Relaxed structures from a DFT study of a neutral Be atom on Ga's site in H-covered GaN(0001)-2×2 with N adatoms

They can include metastable forms and reference structures, such as a clean host or a free molecule. Learned potentials proposed many of the starting structures, and made any amorphous part.

A slab (B3BeF9Ga59H15N63, net moment 1 μB), relaxed in r2SCAN+rVV10 with the first 45 atoms held:
150
Lattice="11.0051 0 0 -5.5026 9.5307 0 0 0 27.5" pbc="T T F"
F 0.544 0.077 6
F 2.546 1.078 6
F 7.915 2.021 6
F 6.047 3.254 6
F 8.049 4.255 6
F 2.412 5.198 6
F 0.545 6.431 6
F 2.546 7.432 6
F -3.091 8.375 6
B 1.834 0 6.457
B 7.337 3.177 6.457
B 1.834 6.354 6.457
H 7.337 0 6.987
H -0.917 1.588 6.987
H 4.586 1.588 6.987
H 1.834 3.177 6.987
H -0.917 4.765 6.987
H 4.585 4.765 6.987
H -3.668 6.354 6.987
H -0.917 7.942 6.987
H 4.585 7.942 6.987
N 1.834 0 7.997
N 7.337 0 7.997
N -0.917 1.588 7.997
N 4.586 1.588 7.997
N 1.834 3.177 7.997
N 7.337 3.177 7.997
N -0.917 4.765 7.997
N 4.585 4.765 7.997
N -3.668 6.354 7.997
N 1.834 6.354 7.997
N -0.917 7.942 7.997
N 4.585 7.942 7.997
Ga 3.668 0 8.635
Ga 9.171 0 8.635
Ga 0.917 1.588 8.635
Ga 6.42 1.588 8.635
Ga -1.834 3.177 8.635
Ga 3.668 3.177 8.635
Ga 0.917 4.765 8.635
Ga 6.42 4.765 8.635
Ga -1.834 6.354 8.635
Ga 3.668 6.354 8.635
Ga -4.585 7.942 8.635
Ga 0.917 7.942 8.635
N 3.676 0 10.575
N 9.171 -0.001 10.567
N 0.914 1.594 10.583
N 6.417 1.583 10.576
N -1.828 3.178 10.575
N 3.669 3.177 10.568
N 0.914 4.76 10.576
N 6.416 4.771 10.584
N -1.834 6.354 10.568
N 3.675 6.354 10.576
N 0.914 7.948 10.584
N 6.416 7.936 10.575
Ga 7.338 0.004 11.232
Ga 4.587 1.587 11.225
Ga 10.083 1.59 11.229
Ga 1.836 3.182 11.229
Ga 7.339 3.173 11.216
Ga -0.916 4.764 11.225
Ga 4.581 4.766 11.232
Ga 1.837 6.35 11.216
Ga -3.667 6.358 11.232
Ga -0.921 7.944 11.232
Ga 4.586 7.941 11.225
Ga -3.665 9.526 11.213
N 7.344 0.009 13.174
N 4.585 1.589 13.162
N 10.075 1.587 13.17
N 1.842 3.187 13.17
N 7.343 3.168 13.165
N -0.918 4.766 13.162
N 4.574 4.763 13.174
N 1.839 6.344 13.165
N -3.662 6.363 13.174
N -0.929 7.942 13.174
N 4.585 7.943 13.162
N -3.662 9.52 13.161
Ga 3.672 0.012 13.827
Ga 0.918 1.586 13.769
Ga 6.408 1.59 13.827
Ga -1.828 3.188 13.827
Ga 3.675 3.164 13.83
Ga 0.905 4.766 13.825
Ga 6.421 4.764 13.78
Ga -1.827 6.343 13.832
Ga 3.673 6.365 13.827
Ga 0.918 7.941 13.78
Ga 6.407 7.945 13.826
Ga 3.676 9.519 13.831
N 0.917 1.587 15.679
N 6.42 4.765 15.694
N 0.917 7.942 15.694
N 3.679 0.024 15.781
N 6.395 1.589 15.779
N -1.818 3.198 15.781
N 3.68 3.152 15.784
N 0.891 4.763 15.781
N -1.821 6.332 15.781
N 3.68 6.375 15.778
N 6.394 7.945 15.78
N 3.684 9.509 15.783
Ga 1.823 0.018 16.368
Ga -0.895 1.588 16.368
Ga 1.822 3.156 16.358
Ga 7.329 3.194 16.369
Ga 4.606 4.764 16.368
Ga 7.325 6.338 16.368
Ga 1.823 6.37 16.368
Ga -0.897 7.945 16.368
Ga 1.826 9.513 16.368
Ga 4.59 1.588 16.53
Ga -0.919 4.769 16.53
Ga 4.584 7.938 16.528
N 1.754 0.139 18.285
N -0.757 1.588 18.284
N 1.758 3.045 18.281
N 7.344 3.218 18.268
N 4.619 4.742 18.267
N 7.3 6.339 18.267
N 1.797 6.371 18.268
N -0.885 7.97 18.268
N 1.84 9.492 18.267
Be 0.917 1.589 18.513
N 4.6 1.59 18.694
N -0.923 4.778 18.694
N 4.579 7.931 18.693
Ga 9.141 0.157 19.015
Ga 6.613 1.59 19.03
Ga 9.143 3.02 19.017
Ga 3.552 3.284 19.018
Ga 1.068 4.718 19.018
Ga 6.421 4.766 19.001
Ga 3.573 6.189 19.029
Ga -1.93 6.522 19.029
Ga 0.917 7.944 19.001
Ga -4.435 7.996 19.015
Ga -1.956 9.428 19.017
N 8.3 1.588 20.231
H 1.026 1.82 20.219
N 2.73 4.728 20.231
N -2.774 7.981 20.231
H 6.42 4.766 20.577
H 0.918 7.943 20.577
H 8.311 1.588 21.247
H 2.723 4.716 21.247
H -2.78 7.991 21.247

A slab (B3BeF9Ga59H15N63, net moment 1 μB), relaxed in r2SCAN+rVV10 with the first 45 atoms held:
150
Lattice="11.0051 0 0 -5.5026 9.5307 0 0 0 27.5" pbc="T T F"
F 0.544 0.077 6
F 2.546 1.078 6
F 7.915 2.021 6
F 6.047 3.254 6
F 8.049 4.255 6
F 2.412 5.198 6
F 0.545 6.431 6
F 2.546 7.432 6
F -3.091 8.375 6
B 1.834 0 6.457
B 7.337 3.177 6.457
B 1.834 6.354 6.457
H 7.337 0 6.987
H -0.917 1.588 6.987
H 4.586 1.588 6.987
H 1.834 3.177 6.987
H -0.917 4.765 6.987
H 4.585 4.765 6.987
H -3.668 6.354 6.987
H -0.917 7.942 6.987
H 4.585 7.942 6.987
N 1.834 0 7.997
N 7.337 0 7.997
N -0.917 1.588 7.997
N 4.586 1.588 7.997
N 1.834 3.177 7.997
N 7.337 3.177 7.997
N -0.917 4.765 7.997
N 4.585 4.765 7.997
N -3.668 6.354 7.997
N 1.834 6.354 7.997
N -0.917 7.942 7.997
N 4.585 7.942 7.997
Ga 3.668 0 8.635
Ga 9.171 0 8.635
Ga 0.917 1.588 8.635
Ga 6.42 1.588 8.635
Ga -1.834 3.177 8.635
Ga 3.668 3.177 8.635
Ga 0.917 4.765 8.635
Ga 6.42 4.765 8.635
Ga -1.834 6.354 8.635
Ga 3.668 6.354 8.635
Ga -4.585 7.942 8.635
Ga 0.917 7.942 8.635
N 3.674 0 10.576
N 9.174 0 10.568
N 0.914 1.596 10.583
N 6.417 1.584 10.576
N -1.827 3.177 10.577
N 3.668 3.178 10.567
N 0.915 4.76 10.577
N 6.415 4.771 10.583
N -1.836 6.352 10.568
N 3.675 6.354 10.577
N 0.915 7.945 10.584
N 6.416 7.936 10.577
Ga 7.34 0.004 11.226
Ga -0.919 1.591 11.233
Ga 4.585 1.589 11.222
Ga 1.836 3.181 11.232
Ga 7.339 3.176 11.215
Ga -0.915 4.764 11.226
Ga 4.581 4.766 11.232
Ga 1.838 6.347 11.219
Ga -3.669 6.356 11.233
Ga -0.922 7.942 11.226
Ga 4.586 7.939 11.226
Ga -3.669 9.528 11.215
N 7.348 0.008 13.166
N 4.583 1.592 13.157
N 10.082 1.59 13.176
N 1.843 3.187 13.172
N 7.341 3.176 13.164
N -0.914 4.766 13.164
N 4.572 4.762 13.172
N 1.843 6.338 13.173
N -3.666 6.36 13.176
N -0.93 7.937 13.166
N 4.584 7.94 13.164
N -3.67 9.526 13.164
Ga 3.671 0.01 13.81
Ga 0.923 1.597 13.792
Ga 6.41 1.591 13.81
Ga -1.831 3.188 13.824
Ga 3.674 3.167 13.837
Ga 0.906 4.757 13.834
Ga 6.41 4.765 13.792
Ga -1.832 6.339 13.827
Ga 3.681 6.359 13.834
Ga 0.918 7.94 13.765
Ga 6.408 7.945 13.824
Ga 3.68 9.521 13.827
N 0.928 1.612 15.713
N 6.393 4.768 15.713
N 0.917 7.942 15.682
N 3.676 0.014 15.752
N 6.404 1.589 15.752
N -1.826 3.2 15.775
N 3.683 3.152 15.784
N 0.893 4.754 15.797
N -1.833 6.326 15.777
N 3.69 6.369 15.797
N 6.395 7.947 15.775
N 3.692 9.515 15.778
Ga 1.825 6.369 16.331
Ga -0.905 7.94 16.344
Ga 1.83 9.519 16.344
Ga 1.824 0.023 16.356
Ga -0.891 1.599 16.374
Ga 1.845 3.167 16.429
Ga 7.321 3.197 16.356
Ga 4.589 4.752 16.429
Ga 7.314 6.336 16.374
Ga 4.599 1.566 16.494
Ga -0.928 4.765 16.522
Ga 4.591 7.952 16.523
N 1.795 6.422 18.239
N -0.89 7.947 18.241
N 1.816 9.51 18.241
N 1.803 0.056 18.254
N -0.841 1.618 18.277
N 7.304 3.232 18.254
N 7.273 6.303 18.277
N 1.981 3.179 18.372
N 4.511 4.639 18.372
N 4.562 1.629 18.572
Be 3.682 3.153 18.608
N -0.921 4.768 18.677
N 4.585 7.947 18.677
Ga 9.089 0.169 19.022
Ga 0.972 1.63 19.026
Ga 6.547 1.606 18.98
Ga 9.072 3.04 19.028
Ga 6.356 4.739 19.026
Ga 1.068 4.769 18.989
Ga 3.59 6.225 18.989
Ga -1.94 6.509 19.022
Ga -4.417 7.959 19.028
Ga 0.895 7.98 18.976
Ga -1.913 9.429 18.98
N 8.228 1.596 20.226
N -2.745 7.969 20.226
N 2.354 5.454 20.409
H 0.908 1.581 20.598
H 6.43 4.77 20.598
H 0.877 8.012 20.552
H 1.986 6.092 21.12
H 8.228 1.596 21.242
H -2.745 7.969 21.242

A slab (B3BeF9Ga59H15N63, net moment 1 μB), relaxed in r2SCAN+rVV10 with the first 45 atoms held:
150
Lattice="11.0051 0 0 -5.5026 9.5307 0 0 0 27.5" pbc="T T F"
F 0.544 0.077 6
F 2.546 1.078 6
F 7.915 2.021 6
F 6.047 3.254 6
F 8.049 4.255 6
F 2.412 5.198 6
F 0.545 6.431 6
F 2.546 7.432 6
F -3.091 8.375 6
B 1.834 0 6.457
B 7.337 3.177 6.457
B 1.834 6.354 6.457
H 7.337 0 6.987
H -0.917 1.588 6.987
H 4.586 1.588 6.987
H 1.834 3.177 6.987
H -0.917 4.765 6.987
H 4.585 4.765 6.987
H -3.668 6.354 6.987
H -0.917 7.942 6.987
H 4.585 7.942 6.987
N 1.834 0 7.997
N 7.337 0 7.997
N -0.917 1.588 7.997
N 4.586 1.588 7.997
N 1.834 3.177 7.997
N 7.337 3.177 7.997
N -0.917 4.765 7.997
N 4.585 4.765 7.997
N -3.668 6.354 7.997
N 1.834 6.354 7.997
N -0.917 7.942 7.997
N 4.585 7.942 7.997
Ga 3.668 0 8.635
Ga 9.171 0 8.635
Ga 0.917 1.588 8.635
Ga 6.42 1.588 8.635
Ga -1.834 3.177 8.635
Ga 3.668 3.177 8.635
Ga 0.917 4.765 8.635
Ga 6.42 4.765 8.635
Ga -1.834 6.354 8.635
Ga 3.668 6.354 8.635
Ga -4.585 7.942 8.635
Ga 0.917 7.942 8.635
N 9.174 -0.001 10.57
N 0.911 1.594 10.583
N 6.421 1.582 10.573
N -1.825 3.178 10.578
N 3.667 3.18 10.565
N 0.912 4.762 10.578
N 6.418 4.773 10.583
N -1.835 6.351 10.57
N 3.674 6.357 10.578
N 0.915 7.945 10.583
N 6.415 7.934 10.578
N -1.829 9.527 10.573
Ga 7.34 0.001 11.227
Ga 4.586 1.587 11.21
Ga 10.083 1.59 11.239
Ga 1.832 3.181 11.227
Ga 7.341 3.176 11.21
Ga -0.916 4.764 11.234
Ga 4.583 4.77 11.227
Ga 1.837 6.349 11.222
Ga -3.667 6.358 11.239
Ga -0.919 7.94 11.227
Ga 4.586 7.941 11.234
Ga -3.67 9.526 11.21
N 4.585 1.589 13.134
N 7.346 0.003 13.166
N 10.075 1.587 13.185
N 1.834 3.185 13.166
N 7.344 3.174 13.157
N -0.918 4.766 13.178
N 4.579 4.769 13.166
N 1.841 6.343 13.176
N -3.661 6.364 13.185
N -0.924 7.936 13.166
N 4.585 7.943 13.178
N -3.67 9.523 13.157
Ga 3.669 0.004 13.798
Ga 0.92 1.587 13.788
Ga 6.416 1.59 13.798
Ga -1.837 3.188 13.837
Ga 3.671 3.173 13.803
Ga 0.909 4.76 13.838
Ga 6.42 4.762 13.788
Ga -1.824 6.349 13.842
Ga 3.677 6.359 13.838
Ga 0.917 7.942 13.788
Ga 6.411 7.95 13.838
Ga 3.668 9.519 13.842
N 3.737 0.119 15.744
N 0.922 1.588 15.708
N 6.282 1.588 15.744
N 3.738 3.057 15.748
N 6.418 4.761 15.708
N 0.915 7.946 15.708
N 9.15 3.194 15.797
N 0.913 4.739 15.797
N 3.693 6.344 15.797
N -1.809 6.363 15.8
N -4.59 7.968 15.797
N 3.648 9.513 15.8
Be 4.586 1.588 15.892
Ga 7.261 0.029 16.372
Ga 1.897 0.051 16.373
Ga -0.896 1.589 16.361
Ga 1.897 3.126 16.372
Ga 7.261 3.147 16.373
Ga 4.598 4.685 16.372
Ga 7.326 6.335 16.362
Ga 1.824 6.372 16.362
Ga -0.904 8.022 16.372
Ga -0.917 4.765 16.503
Ga 4.586 7.942 16.503
N 1.857 0.046 18.293
N -0.861 1.589 18.268
N 1.857 3.131 18.293
N 7.285 3.18 18.293
N 4.614 4.723 18.293
N 7.308 6.305 18.268
N 1.806 6.403 18.268
N -0.889 7.986 18.293
N 1.783 9.528 18.293
N -0.917 4.765 18.697
N 4.586 7.942 18.697
Ga 9.092 0.143 19.019
Ga 0.929 1.588 19.012
Ga 9.093 3.034 19.019
Ga 1.08 4.769 19.019
Ga 6.414 4.755 19.012
Ga 3.584 6.215 19.019
Ga -1.918 6.493 19.019
Ga -4.423 7.939 19.019
Ga 0.911 7.953 19.012
Ga 6.615 1.588 19.189
Ga 3.571 3.346 19.188
Ga -1.932 9.362 19.189
N 4.585 1.588 19.434
N 8.306 1.588 20.284
N 2.725 4.81 20.283
N -2.777 7.898 20.283
H 0.919 1.588 20.589
H 6.419 4.764 20.59
H 0.916 7.944 20.59
H 8.347 1.588 21.299
H 2.705 4.846 21.298
H -2.797 7.862 21.298

A slab (B3BeF9Ga59H15N63, net moment 1 μB), relaxed in r2SCAN+rVV10 with the first 45 atoms held:
150
Lattice="11.0051 0 0 -5.5026 9.5307 0 0 0 27.5" pbc="T T F"
F 0.544 0.077 6
F 2.546 1.078 6
F 7.915 2.021 6
F 6.047 3.254 6
F 8.049 4.255 6
F 2.412 5.198 6
F 0.545 6.431 6
F 2.546 7.432 6
F -3.091 8.375 6
B 1.834 0 6.457
B 7.337 3.177 6.457
B 1.834 6.354 6.457
H 7.337 0 6.987
H -0.917 1.588 6.987
H 4.586 1.588 6.987
H 1.834 3.177 6.987
H -0.917 4.765 6.987
H 4.585 4.765 6.987
H -3.668 6.354 6.987
H -0.917 7.942 6.987
H 4.585 7.942 6.987
N 1.834 0 7.997
N 7.337 0 7.997
N -0.917 1.588 7.997
N 4.586 1.588 7.997
N 1.834 3.177 7.997
N 7.337 3.177 7.997
N -0.917 4.765 7.997
N 4.585 4.765 7.997
N -3.668 6.354 7.997
N 1.834 6.354 7.997
N -0.917 7.942 7.997
N 4.585 7.942 7.997
Ga 3.668 0 8.635
Ga 9.171 0 8.635
Ga 0.917 1.588 8.635
Ga 6.42 1.588 8.635
Ga -1.834 3.177 8.635
Ga 3.668 3.177 8.635
Ga 0.917 4.765 8.635
Ga 6.42 4.765 8.635
Ga -1.834 6.354 8.635
Ga 3.668 6.354 8.635
Ga -4.585 7.942 8.635
Ga 0.917 7.942 8.635
N 3.676 0.001 10.577
N 9.172 0 10.571
N 0.915 1.596 10.577
N 6.415 1.582 10.577
N -1.827 3.179 10.577
N 3.669 3.179 10.565
N 0.915 4.761 10.572
N 6.411 4.77 10.585
N -1.834 6.352 10.569
N 3.674 6.352 10.579
N 0.916 7.943 10.585
N 6.416 7.937 10.579
Ga 1.835 0.003 11.213
Ga 7.335 0.002 11.228
Ga -0.914 1.592 11.229
Ga 4.583 1.593 11.228
Ga 1.836 3.183 11.227
Ga 7.338 3.174 11.21
Ga -0.909 4.764 11.228
Ga 4.576 4.763 11.24
Ga 1.836 6.344 11.223
Ga -3.668 6.354 11.227
Ga -0.92 7.943 11.227
Ga 4.584 7.938 11.225
N 1.839 0.005 13.16
N 7.338 0.005 13.171
N -0.916 1.593 13.169
N 4.577 1.599 13.165
N 1.843 3.19 13.152
N 7.336 3.169 13.16
N -0.905 4.764 13.165
N 4.563 4.76 13.187
N 1.841 6.333 13.178
N -3.662 6.356 13.171
N -0.924 7.936 13.169
N 4.583 7.94 13.168
Ga 3.676 0.009 13.807
Ga 9.178 0.003 13.805
Ga 0.934 1.615 13.81
Ga 6.401 1.59 13.814
Ga -1.833 3.189 13.807
Ga 6.408 4.761 13.78
Ga -1.824 6.336 13.819
Ga 3.671 6.361 13.835
Ga 0.922 7.929 13.78
Ga -4.585 7.951 13.8
Ga 3.645 3.164 13.869
Ga 0.918 4.74 13.864
N 0.981 1.699 15.721
N 6.387 4.76 15.704
N 0.93 7.911 15.704
N -4.58 7.964 15.749
N 3.692 0.007 15.755
N 9.188 0.015 15.752
N 6.381 1.583 15.768
N -1.841 3.201 15.755
N 3.569 3.154 15.82
N 0.947 4.668 15.817
N -1.819 6.316 15.771
N 3.685 6.383 15.824
Ga 1.835 0.081 16.323
Ga -0.847 1.63 16.323
Be 1.825 3.161 16.312
Ga 7.318 3.187 16.347
Ga 7.322 6.334 16.344
Ga -0.898 7.931 16.347
Ga 1.824 9.508 16.344
Ga 4.563 4.714 16.36
Ga 1.801 6.307 16.36
Ga 4.62 8 16.419
Ga 4.547 1.599 16.467
Ga -0.888 4.737 16.466
N 1.786 3.093 18.096
N 1.832 0.026 18.226
N -0.893 1.6 18.226
N 7.284 3.207 18.252
N 4.578 4.751 18.338
N 1.826 6.341 18.338
N 7.293 6.299 18.25
N -0.864 7.912 18.251
N 1.808 9.465 18.25
N 4.63 8.02 18.611
N 4.588 1.554 18.66
N -0.948 4.751 18.66
Ga 3.679 6.372 18.674
Ga 0.908 1.573 18.917
Ga 3.54 3.212 18.917
Ga 1.011 4.672 18.918
Ga 9.079 0.174 18.991
Ga 6.573 1.571 19.006
Ga 9.067 3.032 19.001
Ga 6.415 4.752 19.019
Ga -1.926 6.478 19.005
Ga -4.389 7.95 18.991
Ga 0.908 7.932 19.019
Ga -1.908 9.369 19.001
N 8.245 1.586 20.222
N -2.749 7.933 20.222
N 2.354 4.077 20.3
H 0.89 1.541 20.5
H 6.447 4.757 20.591
H 0.896 7.961 20.591
H 1.968 3.408 20.971
H 8.25 1.579 21.238
H -2.757 7.934 21.238

A slab (B3BeF9Ga59H15N63), relaxed in r2SCAN+rVV10 with the first 45 atoms held:
150
Lattice="11.0051 0 0 -5.5026 9.5307 0 0 0 27.5" pbc="T T F"
F 0.544 0.077 6
F 2.546 1.078 6
F 7.915 2.021 6
F 6.047 3.254 6
F 8.049 4.255 6
F 2.412 5.198 6
F 0.545 6.431 6
F 2.546 7.432 6
F -3.091 8.375 6
B 1.834 0 6.457
B 7.337 3.177 6.457
B 1.834 6.354 6.457
H 7.337 0 6.987
H -0.917 1.588 6.987
H 4.586 1.588 6.987
H 1.834 3.177 6.987
H -0.917 4.765 6.987
H 4.585 4.765 6.987
H -3.668 6.354 6.987
H -0.917 7.942 6.987
H 4.585 7.942 6.987
N 1.834 0 7.997
N 7.337 0 7.997
N -0.917 1.588 7.997
N 4.586 1.588 7.997
N 1.834 3.177 7.997
N 7.337 3.177 7.997
N -0.917 4.765 7.997
N 4.585 4.765 7.997
N -3.668 6.354 7.997
N 1.834 6.354 7.997
N -0.917 7.942 7.997
N 4.585 7.942 7.997
Ga 3.668 0 8.635
Ga 9.171 0 8.635
Ga 0.917 1.588 8.635
Ga 6.42 1.588 8.635
Ga -1.834 3.177 8.635
Ga 3.668 3.177 8.635
Ga 0.917 4.765 8.635
Ga 6.42 4.765 8.635
Ga -1.834 6.354 8.635
Ga 3.668 6.354 8.635
Ga -4.585 7.942 8.635
Ga 0.917 7.942 8.635
N 3.669 3.179 10.549
N 3.678 0.011 10.578
N 9.172 0.001 10.568
N 0.921 1.601 10.585
N 6.408 1.586 10.577
N -1.825 3.178 10.574
N 0.921 4.754 10.577
N 6.409 4.77 10.585
N 3.678 6.346 10.577
N -1.834 6.355 10.568
N 6.417 7.936 10.574
N 0.913 7.95 10.582
Ga 7.334 0.012 11.228
Ga -0.912 1.592 11.228
Ga 7.339 3.174 11.208
Ga -0.907 4.764 11.221
Ga 1.838 6.35 11.207
Ga 7.334 6.352 11.228
Ga 4.584 7.935 11.221
Ga -0.924 7.953 11.227
Ga -3.664 9.53 11.208
Ga 4.573 1.614 11.263
Ga 1.865 3.183 11.269
Ga 4.568 4.744 11.267
N 7.333 0.023 13.169
N -0.91 1.586 13.169
N 4.527 1.689 13.19
N 1.951 3.184 13.2
N 7.349 3.166 13.153
N 4.522 4.671 13.197
N -0.9 4.763 13.157
N 1.836 6.348 13.153
N 7.333 6.347 13.169
N 4.577 7.925 13.157
N -0.937 7.957 13.168
N -3.666 9.515 13.153
Ga 3.675 0.064 13.802
Ga 0.961 1.613 13.758
Ga 6.356 1.613 13.802
Be 3.671 3.147 13.81
Ga -1.826 3.185 13.81
Ga 0.948 4.732 13.801
Ga 6.371 4.734 13.757
Ga -1.827 6.338 13.814
Ga 3.675 6.306 13.801
Ga 0.914 7.941 13.762
Ga 6.404 7.937 13.81
Ga 3.674 9.515 13.815
N 3.685 3.149 15.635
N 0.921 1.585 15.674
N 6.423 4.761 15.674
N 0.918 7.943 15.677
N 3.681 0.021 15.759
N 6.4 1.589 15.759
N -1.817 3.199 15.764
N 0.895 4.765 15.759
N -1.819 6.33 15.767
N 3.682 6.374 15.758
N 6.395 7.94 15.763
N 3.685 9.506 15.767
Ga 1.829 0.02 16.345
Ga -0.887 1.592 16.344
Ga 1.871 3.164 16.297
Ga 7.331 3.196 16.345
Ga 4.586 4.731 16.297
Ga 7.326 6.332 16.344
Ga 1.829 6.371 16.34
Ga -0.896 7.95 16.345
Ga 1.825 9.519 16.345
Ga 4.571 1.624 16.434
Ga -0.906 4.765 16.502
Ga 4.587 7.935 16.503
N 1.815 0.034 18.246
N -0.869 1.586 18.247
N 1.826 3.136 18.212
N 7.318 3.211 18.247
N 4.625 4.753 18.213
N 7.316 6.311 18.245
N 1.813 6.391 18.243
N -0.871 7.94 18.247
N 1.814 9.489 18.247
N 4.588 1.588 18.693
N -0.912 4.761 18.685
N 4.589 7.937 18.684
Ga 9.089 0.138 19.017
Ga 0.927 1.594 18.972
Ga 6.579 1.583 19.014
Ga 9.088 3.026 19.018
Ga 3.59 3.307 19.005
Ga 1.091 4.752 19
Ga 6.407 4.757 18.971
Ga 3.589 6.194 18.999
Ga -1.916 6.492 19.017
Ga -4.417 7.937 19.019
Ga 0.918 7.936 18.987
Ga -1.912 9.388 19.013
N 8.255 1.582 20.229
N 2.758 4.75 20.214
N -2.751 7.936 20.229
H 0.936 1.614 20.548
H 6.388 4.764 20.547
H 0.92 7.937 20.562
H 8.256 1.581 21.245
H 2.758 4.751 21.23
H -2.751 7.935 21.245

A slab (B3BeF9Ga59H15N63), relaxed in r2SCAN+rVV10 with the first 45 atoms held:
150
Lattice="11.0051 0 0 -5.5026 9.5307 0 0 0 27.5" pbc="T T F"
F 0.544 0.077 6
F 2.546 1.078 6
F 7.915 2.021 6
F 6.047 3.254 6
F 8.049 4.255 6
F 2.412 5.198 6
F 0.545 6.431 6
F 2.546 7.432 6
F -3.091 8.375 6
B 1.834 0 6.457
B 7.337 3.177 6.457
B 1.834 6.354 6.457
H 7.337 0 6.987
H -0.917 1.588 6.987
H 4.586 1.588 6.987
H 1.834 3.177 6.987
H -0.917 4.765 6.987
H 4.585 4.765 6.987
H -3.668 6.354 6.987
H -0.917 7.942 6.987
H 4.585 7.942 6.987
N 1.834 0 7.997
N 7.337 0 7.997
N -0.917 1.588 7.997
N 4.586 1.588 7.997
N 1.834 3.177 7.997
N 7.337 3.177 7.997
N -0.917 4.765 7.997
N 4.585 4.765 7.997
N -3.668 6.354 7.997
N 1.834 6.354 7.997
N -0.917 7.942 7.997
N 4.585 7.942 7.997
Ga 3.668 0 8.635
Ga 9.171 0 8.635
Ga 0.917 1.588 8.635
Ga 6.42 1.588 8.635
Ga -1.834 3.177 8.635
Ga 3.668 3.177 8.635
Ga 0.917 4.765 8.635
Ga 6.42 4.765 8.635
Ga -1.834 6.354 8.635
Ga 3.668 6.354 8.635
Ga -4.585 7.942 8.635
Ga 0.917 7.942 8.635
N 3.666 0.004 10.578
N 9.179 0.008 10.57
N 0.914 1.596 10.562
N 6.419 1.584 10.573
N -1.82 3.171 10.577
N 3.66 3.176 10.57
N 0.918 4.751 10.577
N 6.417 4.772 10.584
N -1.834 6.356 10.565
N 3.675 6.354 10.573
N -4.585 7.948 10.578
N 0.915 7.949 10.584
Ga 7.348 0.007 11.227
Ga 4.585 1.589 11.217
Ga 7.349 3.173 11.21
Ga -0.915 4.764 11.217
Ga 4.576 4.761 11.226
Ga 1.834 6.343 11.21
Ga -3.669 6.368 11.227
Ga 4.588 7.945 11.217
Ga -0.926 7.952 11.226
Ga 1.822 0.025 11.257
Ga -0.889 1.592 11.272
Ga 1.82 3.155 11.271
N 7.362 0.01 13.168
N 1.781 0.09 13.194
N -0.814 1.587 13.203
N 4.591 1.588 13.151
N 1.786 3.091 13.202
N 7.359 3.165 13.158
N 4.563 4.749 13.167
N -0.922 4.771 13.15
N 1.832 6.327 13.158
N -3.67 6.38 13.168
N 4.581 7.938 13.15
N -0.939 7.955 13.167
Ga 3.621 0.033 13.801
Ga 9.223 0.017 13.806
Be 0.907 1.571 13.797
Ga 6.409 1.588 13.807
Ga 3.625 3.136 13.806
Ga -1.785 3.154 13.801
Ga 0.904 4.709 13.802
Ga 6.419 4.761 13.759
Ga -1.83 6.343 13.812
Ga 3.67 6.36 13.807
Ga 0.916 7.938 13.759
Ga -4.596 7.997 13.802
N 0.917 1.588 15.547
N 6.42 4.767 15.675
N 0.919 7.943 15.675
N 3.683 0.027 15.759
N 6.397 1.59 15.761
N -1.819 3.204 15.759
N 3.682 3.152 15.761
N 0.889 4.765 15.758
N -1.821 6.335 15.764
N 3.681 6.377 15.761
N 6.392 7.946 15.758
N 3.685 9.508 15.761
Ga 1.809 0.057 16.298
Ga -0.855 1.595 16.298
Ga 1.806 3.129 16.298
Ga 7.336 3.198 16.34
Ga 4.604 4.764 16.339
Ga 7.326 6.347 16.339
Ga 1.824 6.369 16.339
Ga -0.898 7.953 16.339
Ga 1.833 9.518 16.339
Ga 4.587 1.591 16.496
Ga -0.915 4.768 16.496
Ga 4.589 7.947 16.497
N 1.81 0.045 18.215
N -0.867 1.591 18.214
N 1.809 3.134 18.213
N 7.315 3.217 18.243
N 4.63 4.765 18.241
N 7.313 6.316 18.241
N 1.811 6.392 18.242
N -0.872 7.944 18.242
N 1.813 9.492 18.241
N 4.588 1.59 18.68
N -0.917 4.768 18.68
N 4.586 7.943 18.679
Ga 9.094 0.146 18.997
Ga 0.915 1.586 18.967
Ga 6.588 1.587 19.011
Ga 9.094 3.028 18.996
Ga 3.578 3.314 18.996
Ga 1.08 4.755 18.997
Ga 6.418 4.764 18.983
Ga 3.582 6.204 19.01
Ga -1.92 6.5 19.01
Ga -4.421 7.949 18.998
Ga 0.916 7.941 18.983
Ga -1.925 9.39 18.996
N 8.269 1.586 20.215
N 2.742 4.749 20.214
N -2.761 7.954 20.215
H 0.918 1.59 20.543
H 6.419 4.768 20.558
H 0.919 7.943 20.558
H 8.281 1.586 21.23
H 2.736 4.739 21.23
H -2.767 7.964 21.231
